Relaxed structures from a DFT study of gaseous BMe(OH)2; name: dihydroxy(methyl)borane

They can include metastable forms and fragments. An ion may have rearranged or come apart. Learned potentials proposed many of the starting structures.

The neutral form of BMe(OH)2 (1 B, 1 C, 5 H and 2 O atoms, singlet), relaxed in ωB97X-D3(BJ):
9
pbc="F F F"
B 0.277 0.386 -0.054
C -0.681 -0.858 -0.208
H -1.569 -0.751 0.424
H -1.011 -0.991 -1.239
H -0.177 -1.777 0.109
O 0.79 0.793 1.159
H 0.507 0.247 1.895
O 0.639 1.111 -1.156
H 1.225 1.84 -0.928

The cation of BMe(OH)2 (1 B, 1 C, 5 H and 2 O atoms, charge +1, doublet), relaxed in ωB97X-D3(BJ):
9
pbc="F F F"
B 0.621 0.013 0.223
C -1.111 -0.003 -0.562
H -1.018 1.019 -0.933
H -0.864 -0.824 -1.239
H -1.881 -0.19 0.179
O 0.547 -0.18 1.516
H -0.238 -0.318 2.058
O 1.498 0.218 -0.718
H 2.446 0.266 -0.524
